Relaxed structures: Rb2NaBi

In Rb2NaBi, a fraction x of the Bi atoms was replaced by As. Every composition used one cell of 16 atoms with 4 of these sites, and the atoms and the lattice relaxed.

Rb2NaBi (Cmcm), relaxed in PBEsol:
{"group": "Cmcm", "cell": {"a": 5.791, "b": 10.003, "c": 11.721}, "sites": [["Bi", "4c", 0, 0.3334, 0.75], ["Na", "4c", 0, 0.0002, 0.75], ["Rb", "8f", 0, 0.333, 0.0862]]}

Rb2NaBi (Cmcm), relaxed in r2SCAN:
{"group": "Cmcm", "cell": {"a": 5.834, "b": 10.087, "c": 11.865}, "sites": [["Bi", "4c", 0, 0.3334, 0.75], ["Na", "4c", 0, 0.0001, 0.75], ["Rb", "8f", 0, 0.3331, 0.0864]]}

Rb8Na4Bi3As (Imm2), relaxed in r2SCAN:
{"group": "Imm2", "cell": {"a": 5.739, "b": 23.436, "c": 9.917}, "sites": [["As", "2b", 0, 0.5, 0.3334], ["Bi", "2a", 0, 0, 0.3341], ["Bi", "4d", 0, 0.2492, 0.6663], ["Na", "2a", 0, 0, 0.9894], ["Na", "2b", 0, 0.5, 0.0144], ["Na", "4d", 0, 0.2505, 0.9995], ["Rb", "4d", 0, 0.0796, 0.6742], ["Rb", "4d", 0, 0.1676, 0.3334], ["Rb", "4d", 0, 0.3352, 0.3319], ["Rb", "4d", 0, 0.4201, 0.659]]}

Rb4Na2BiAs (C2/m), relaxed in r2SCAN:
{"group": "C2/m", "cell": {"a": 25.131, "b": 5.634, "c": 9.74, "beta": 112.78}, "sites": [["As", "4i", 0.126, 0.5, 0.2921], ["Bi", "4i", 0.1243, 0, 0.79], ["Na", "4i", 0.1246, 0.5, 0.6097], ["Na", "4i", 0.1256, 0, 0.1363], ["Rb", "4i", 0.0423, 0.5, 0.8818], ["Rb", "4i", 0.0449, 0, 0.3704], ["Rb", "4i", 0.2057, 0.5, 0.0479], ["Rb", "4i", 0.2077, 0, 0.532]]}

Rb8Na4BiAs3 (Imm2), relaxed in r2SCAN:
{"group": "Imm2", "cell": {"a": 5.532, "b": 22.86, "c": 9.571}, "sites": [["As", "2a", 0, 0, 0.334], ["As", "4d", 0, 0.2509, 0.6664], ["Bi", "2b", 0, 0.5, 0.3338], ["Na", "2a", 0, 0, 0.0146], ["Na", "2b", 0, 0.5, 0.9884], ["Na", "4d", 0, 0.2496, 0.9995], ["Rb", "4d", 0, 0.084, 0.6582], ["Rb", "4d", 0, 0.1698, 0.3314], ["Rb", "4d", 0, 0.3285, 0.3341], ["Rb", "4d", 0, 0.4165, 0.675]]}

Rb2NaAs (Cmcm), relaxed in PBEsol:
{"group": "Cmcm", "cell": {"a": 5.396, "b": 9.33, "c": 11.147}, "sites": [["As", "4c", 0, 0.3334, 0.75], ["Na", "4c", 0, 0.0002, 0.75], ["Rb", "8f", 0, 0.3331, 0.0874]]}

Rb2NaAs (Cmcm), relaxed in r2SCAN:
{"group": "Cmcm", "cell": {"a": 5.428, "b": 9.391, "c": 11.28}, "sites": [["As", "4c", 0, 0.3334, 0.75], ["Na", "4c", 0, 0.0001, 0.75], ["Rb", "8f", 0, 0.3332, 0.0874]]}
